Relaxed structures from a DFT study of CO2 adsorbed on Al/Ni-terminated NiAl(110) precovered with 4.3 CO per nm²

They can include metastable forms and reference structures, such as a clean host or a free molecule. Learned potentials proposed many of the starting structures, and made any amorphous part.

A slab (Al32C5Ni32O6), relaxed in rev-vdW-DF2 with the first 32 atoms held:
75
Lattice="9.9787 0 0 -3.3262 9.408 0 0 0 22.5" pbc="T T F"
Ni 0 0 6
Al 2.495 0 6
Ni 4.989 0 6
Al 7.484 0 6
Al -0.832 2.352 6
Ni 1.663 2.352 6
Al 4.158 2.352 6
Ni 6.652 2.352 6
Ni -1.663 4.704 6
Al 0.832 4.704 6
Ni 3.326 4.704 6
Al 5.821 4.704 6
Al -2.495 7.056 6
Ni 0 7.056 6
Al 2.495 7.056 6
Ni 4.989 7.056 6
Al 0.832 1.176 8.037
Ni 3.326 1.176 8.037
Al 5.821 1.176 8.037
Ni 8.316 1.176 8.037
Ni 0 3.528 8.037
Al 2.495 3.528 8.037
Ni 4.989 3.528 8.037
Al 7.484 3.528 8.037
Al -0.832 5.88 8.037
Ni 1.663 5.88 8.037
Al 4.158 5.88 8.037
Ni 6.653 5.88 8.037
Ni -1.663 8.232 8.037
Al 0.832 8.232 8.037
Ni 3.326 8.232 8.037
Al 5.821 8.232 8.037
Ni 9.972 0.004 9.992
Al 4.127 2.313 10.029
Al -0.819 2.362 10.043
Ni 6.658 2.385 10.045
Al 5.832 4.731 10.039
Ni 0.048 7.019 10.045
Al -2.463 7.069 9.989
Al 4.148 9.392 10.039
Ni 1.639 2.331 10.102
Al 0.836 4.684 10.088
Ni 3.333 4.737 10.105
Ni 8.32 4.654 10.137
Al 2.506 7.053 10.097
Ni 4.963 7.056 10.144
Al -0.809 9.407 10.054
Ni 1.676 9.382 10.105
Ni 8.314 1.179 11.909
Ni 4.988 3.527 11.913
Ni 6.75 6.008 11.883
Ni -1.643 8.201 11.949
Al 0.81 1.091 12.091
Al 5.835 1.218 12.055
Al 2.52 3.496 12.054
Al -0.824 5.898 12.112
Al 0.818 8.196 12.087
Al 5.891 8.276 12.119
Ni 3.315 1.129 12.203
Ni -0.025 3.444 12.18
Ni 1.682 5.837 12.185
Ni 3.378 8.303 12.174
Al 7.486 3.487 12.299
Al 4.159 5.905 12.273
C 5.639 4.449 13.456
C -0.064 3.282 13.941
O 4.946 5.442 13.947
C 3.438 8.438 13.936
C 3.376 1.195 13.969
O 6.792 4.121 13.967
C 1.69 5.841 13.955
O 3.41 1.228 15.122
O -0.094 3.158 15.088
O 1.692 5.84 15.109
O 3.482 8.552 15.084

A slab (Al32C5Ni32O6), relaxed in rev-vdW-DF2 with the first 32 atoms held:
75
Lattice="9.9787 0 0 -3.3262 9.408 0 0 0 22.5" pbc="T T F"
Ni 0 0 6
Al 2.495 0 6
Ni 4.989 0 6
Al 7.484 0 6
Al -0.832 2.352 6
Ni 1.663 2.352 6
Al 4.158 2.352 6
Ni 6.652 2.352 6
Ni -1.663 4.704 6
Al 0.832 4.704 6
Ni 3.326 4.704 6
Al 5.821 4.704 6
Al -2.495 7.056 6
Ni 0 7.056 6
Al 2.495 7.056 6
Ni 4.989 7.056 6
Al 0.832 1.176 8.037
Ni 3.326 1.176 8.037
Al 5.821 1.176 8.037
Ni 8.316 1.176 8.037
Ni 0 3.528 8.037
Al 2.495 3.528 8.037
Ni 4.989 3.528 8.037
Al 7.484 3.528 8.037
Al -0.832 5.88 8.037
Ni 1.663 5.88 8.037
Al 4.158 5.88 8.037
Ni 6.653 5.88 8.037
Ni -1.663 8.232 8.037
Al 0.832 8.232 8.037
Ni 3.326 8.232 8.037
Al 5.821 8.232 8.037
Ni 5.039 0.002 10.04
Al 4.178 2.339 10.014
Ni 6.663 2.309 10.034
Al 9.14 2.311 10.028
Al 0.823 4.701 10
Ni 3.304 4.663 10.036
Al 2.529 7.07 10.044
Ni 1.707 2.387 10.054
Ni -1.656 4.74 10.135
Al 5.837 4.69 10.05
Ni -0.018 7.039 10.118
Ni 5.016 7.031 10.115
Al -2.484 7.055 10.099
Ni -3.288 9.398 10.108
Al -0.807 9.396 10.052
Al 4.194 9.386 10.109
Ni 3.411 1.205 11.949
Ni 4.984 3.445 11.947
Ni 0.009 3.482 11.855
Ni 1.66 5.796 11.918
Al 0.935 1.214 12.063
Al 5.847 1.162 12.147
Al 7.478 3.463 12.057
Al 4.135 5.778 12.056
Al 0.907 8.237 12.055
Al 5.882 8.2 12.086
Ni 8.433 1.162 12.219
Ni 6.617 5.795 12.18
Ni 3.397 8.153 12.21
Ni -1.574 8.29 12.189
Al -0.858 5.902 12.28
Al 2.596 3.46 12.476
C 0.966 4.925 13.478
C 6.537 5.76 13.946
C 8.57 1.214 13.981
O -0.188 5.308 13.962
C 3.371 7.972 13.97
C -1.562 8.375 13.955
O 1.668 4 14.067
O 8.652 1.252 15.131
O 6.469 5.725 15.097
O 3.348 7.855 15.119
O -1.542 8.444 15.106

A slab (Al32C5Ni32O6), relaxed in rev-vdW-DF2 with the first 32 atoms held:
75
Lattice="9.9787 0 0 -3.3262 9.408 0 0 0 22.5" pbc="T T F"
Ni 0 0 6
Al 2.495 0 6
Ni 4.989 0 6
Al 7.484 0 6
Al -0.832 2.352 6
Ni 1.663 2.352 6
Al 4.158 2.352 6
Ni 6.652 2.352 6
Ni -1.663 4.704 6
Al 0.832 4.704 6
Ni 3.326 4.704 6
Al 5.821 4.704 6
Al -2.495 7.056 6
Ni 0 7.056 6
Al 2.495 7.056 6
Ni 4.989 7.056 6
Al 0.832 1.176 8.037
Ni 3.326 1.176 8.037
Al 5.821 1.176 8.037
Ni 8.316 1.176 8.037
Ni 0 3.528 8.037
Al 2.495 3.528 8.037
Ni 4.989 3.528 8.037
Al 7.484 3.528 8.037
Al -0.832 5.88 8.037
Ni 1.663 5.88 8.037
Al 4.158 5.88 8.037
Ni 6.653 5.88 8.037
Ni -1.663 8.232 8.037
Al 0.832 8.232 8.037
Ni 3.326 8.232 8.037
Al 5.821 8.232 8.037
Al 2.518 0.019 10.047
Al 9.124 2.319 10.026
Ni 6.648 2.352 10.028
Al 0.818 4.685 10.017
Ni 3.304 4.681 10.05
Al 5.832 4.732 10.046
Ni -0.013 7.027 10.05
Al 2.521 7.092 10.037
Ni -3.324 9.404 10.029
Ni 5.001 0.014 10.115
Al 7.49 0.008 10.1
Al 4.152 2.329 10.058
Ni 1.707 2.371 10.14
Ni -1.659 4.752 10.139
Al 7.465 7.044 10.059
Ni 5 7.073 10.115
Ni -0.052 3.454 11.864
Ni 4.986 3.535 11.917
Ni 1.642 5.849 11.913
Ni -1.654 8.231 11.918
Al 0.843 1.135 12.072
Al 5.838 1.224 12.097
Al 7.442 3.525 12.069
Al 4.125 5.849 12.063
Al 0.814 8.19 12.064
Al 5.862 8.264 12.099
Ni 3.346 1.16 12.214
Ni 8.346 1.22 12.248
Ni 6.632 5.891 12.214
Ni 3.33 8.236 12.193
Al 2.557 3.517 12.311
Al -0.862 5.935 12.312
C 0.981 4.914 13.446
C 3.386 1.124 13.979
C 8.422 1.352 14.008
O 1.676 3.932 13.956
O -0.177 5.241 13.957
C 6.587 5.892 13.98
C 3.234 8.094 13.953
O 3.416 1.098 15.133
O 6.553 5.893 15.133
O 3.176 8.009 15.103
O 8.47 1.435 15.157

A slab (Al32C5Ni32O6), relaxed in rev-vdW-DF2 with the first 32 atoms held:
75
Lattice="9.9787 0 0 -3.3262 9.408 0 0 0 22.5" pbc="T T F"
Ni 0 0 6
Al 2.495 0 6
Ni 4.989 0 6
Al 7.484 0 6
Al -0.832 2.352 6
Ni 1.663 2.352 6
Al 4.158 2.352 6
Ni 6.652 2.352 6
Ni -1.663 4.704 6
Al 0.832 4.704 6
Ni 3.326 4.704 6
Al 5.821 4.704 6
Al -2.495 7.056 6
Ni 0 7.056 6
Al 2.495 7.056 6
Ni 4.989 7.056 6
Al 0.832 1.176 8.037
Ni 3.326 1.176 8.037
Al 5.821 1.176 8.037
Ni 8.316 1.176 8.037
Ni 0 3.528 8.037
Al 2.495 3.528 8.037
Ni 4.989 3.528 8.037
Al 7.484 3.528 8.037
Al -0.832 5.88 8.037
Ni 1.663 5.88 8.037
Al 4.158 5.88 8.037
Ni 6.653 5.88 8.037
Ni -1.663 8.232 8.037
Al 0.832 8.232 8.037
Ni 3.326 8.232 8.037
Al 5.821 8.232 8.037
Ni 1.677 2.338 9.988
Al 9.148 2.323 10.042
Al 4.2 2.372 10.036
Ni -1.662 4.703 10.001
Al 0.845 4.71 10.034
Ni 4.968 7.073 10.03
Al 7.506 0.022 10.063
Ni 6.679 2.37 10.1
Ni 3.327 4.697 10.121
Al 5.808 4.69 10.06
Al 2.484 7.032 10.099
Al -2.475 7.066 10.056
Ni -3.315 9.397 10.128
Al -0.839 9.368 10.055
Ni 1.658 9.372 10.088
Ni 0.025 7.058 10.186
Ni 3.372 1.177 11.874
Ni 0.022 3.497 11.915
Ni 6.663 5.869 11.938
Ni 3.389 8.215 12.04
Al 0.919 1.198 12.087
Al 5.862 1.153 12.057
Al 2.508 3.422 12.076
Al 7.539 3.571 12.098
Al -0.857 5.807 12.106
Al 4.203 5.894 12.114
Al 5.819 8.18 12.116
Ni 8.403 1.202 12.189
Ni 5.031 3.507 12.217
Ni 1.68 5.72 12.151
Ni -1.671 8.197 12.19
Al 0.822 8.234 12.253
C 1.644 5.519 13.914
C 2.728 8.384 13.904
C 8.495 1.33 13.957
C 5.005 3.483 13.985
C -1.664 8.286 13.956
O 1.404 8.42 13.991
O 3.503 8.373 14.833
O 8.587 1.466 15.097
O 4.99 3.471 15.138
O 1.61 5.337 15.052
O -1.683 8.33 15.108

A slab (Al32C5Ni32O6), relaxed in rev-vdW-DF2 with the first 32 atoms held:
75
Lattice="9.9787 0 0 -3.3262 9.408 0 0 0 22.5" pbc="T T F"
Ni 0 0 6
Al 2.495 0 6
Ni 4.989 0 6
Al 7.484 0 6
Al -0.832 2.352 6
Ni 1.663 2.352 6
Al 4.158 2.352 6
Ni 6.652 2.352 6
Ni -1.663 4.704 6
Al 0.832 4.704 6
Ni 3.326 4.704 6
Al 5.821 4.704 6
Al -2.495 7.056 6
Ni 0 7.056 6
Al 2.495 7.056 6
Ni 4.989 7.056 6
Al 0.832 1.176 8.037
Ni 3.326 1.176 8.037
Al 5.821 1.176 8.037
Ni 8.316 1.176 8.037
Ni 0 3.528 8.037
Al 2.495 3.528 8.037
Ni 4.989 3.528 8.037
Al 7.484 3.528 8.037
Al -0.832 5.88 8.037
Ni 1.663 5.88 8.037
Al 4.158 5.88 8.037
Ni 6.653 5.88 8.037
Ni -1.663 8.232 8.037
Al 0.832 8.232 8.037
Ni 3.326 8.232 8.037
Al 5.821 8.232 8.037
Ni 0.018 -0.001 10.04
Al 4.149 2.338 10.033
Al -0.819 2.382 10.049
Ni 3.301 4.703 9.993
Al 5.833 4.727 10.039
Ni -0.02 7.066 10.037
Al 2.498 7.077 10.046
Ni 5.026 0.021 10.136
Ni 6.63 2.323 10.067
Ni 1.663 2.355 10.073
Ni -1.669 4.719 10.107
Al 0.804 4.689 10.061
Ni 4.984 7.053 10.123
Al 7.477 7.061 10.1
Al -0.83 9.403 10.079
Al 4.157 9.381 10.06
Ni 8.336 1.184 11.911
Ni 4.974 3.548 11.892
Ni 1.643 5.89 11.925
Ni 3.301 1.28 12.041
Al 0.811 1.192 12.094
Al 7.468 3.491 12.075
Al 2.501 3.575 12.118
Al 4.101 5.82 12.079
Al -0.813 5.911 12.095
Al 0.817 8.229 12.074
Al 5.827 8.275 12.088
Ni -0.015 3.55 12.232
Ni 6.611 5.838 12.197
Ni 3.34 8.188 12.175
Ni -1.665 8.265 12.23
Al 5.884 1.18 12.274
C 3.961 1.477 13.89
C 3.392 8.138 13.943
O 5.28 1.416 13.997
C -0.03 3.55 14.002
C 6.516 5.721 13.96
C -1.636 8.297 14.002
O 3.169 1.613 14.796
O 6.448 5.632 15.108
O 3.431 8.082 15.094
O -0.047 3.559 15.154
O -1.625 8.296 15.153

A slab (Al32C4Ni32O4), relaxed in rev-vdW-DF2 with the first 32 atoms held:
72
Lattice="9.9787 0 0 -3.3262 9.408 0 0 0 22.5" pbc="T T F"
Ni 0 0 6
Al 2.495 0 6
Ni 4.989 0 6
Al 7.484 0 6
Al -0.832 2.352 6
Ni 1.663 2.352 6
Al 4.158 2.352 6
Ni 6.652 2.352 6
Ni -1.663 4.704 6
Al 0.832 4.704 6
Ni 3.326 4.704 6
Al 5.821 4.704 6
Al -2.495 7.056 6
Ni 0 7.056 6
Al 2.495 7.056 6
Ni 4.989 7.056 6
Al 0.832 1.176 8.037
Ni 3.326 1.176 8.037
Al 5.821 1.176 8.037
Ni 8.316 1.176 8.037
Ni 0 3.528 8.037
Al 2.495 3.528 8.037
Ni 4.989 3.528 8.037
Al 7.484 3.528 8.037
Al -0.832 5.88 8.037
Ni 1.663 5.88 8.037
Al 4.158 5.88 8.037
Ni 6.653 5.88 8.037
Ni -1.663 8.232 8.037
Al 0.832 8.232 8.037
Ni 3.326 8.232 8.037
Al 5.821 8.232 8.037
Al 4.17 2.344 10.022
Ni 1.679 2.374 10.014
Al 0.82 4.712 10.022
Ni 3.311 4.682 10.014
Ni 0.01 0.013 10.113
Ni 6.673 2.325 10.055
Al 9.145 2.348 10.065
Al 5.824 4.707 10.065
Ni 8.295 4.73 10.055
Ni 4.98 7.042 10.113
Ni -0.031 7.067 10.055
Al 2.498 7.06 10.065
Al 7.471 7.065 10.109
Al -0.834 9.404 10.065
Ni 1.695 9.397 10.055
Al 4.172 9.398 10.109
Ni 3.372 1.214 11.95
Ni 4.969 3.472 11.95
Ni 0.022 3.583 11.95
Ni 1.618 5.841 11.95
Al 5.811 1.183 12.137
Al 0.896 1.265 12.083
Al 7.485 3.527 12.076
Al 4.095 5.79 12.083
Al -0.82 5.872 12.136
Al 0.832 8.232 12.076
Al 5.822 8.232 12.087
Ni 8.383 1.206 12.211
Al 2.495 3.528 12.207
Ni 6.587 5.849 12.211
Ni 3.32 8.159 12.211
Ni -1.655 8.304 12.211
C 8.486 1.261 13.974
C 6.486 5.792 13.974
C 3.302 8.043 13.974
C -1.636 8.419 13.974
O 8.557 1.309 15.126
O 6.415 5.744 15.126
O 3.281 7.96 15.126
O -1.614 8.502 15.126
